Relaxed crystal structures

Gd3AlO (P4/mbm), relaxed in r2SCAN:
{"group": "P4/mbm", "cell": {"a": 6.694, "c": 4.948}, "sites": [["Gd", "2a", 0, 0, 0], ["Gd", "4h", 0.206, 0.706, 0.5], ["Al", "2d", 0, 0.5, 0], ["O", "2b", 0, 0, 0.5]]}
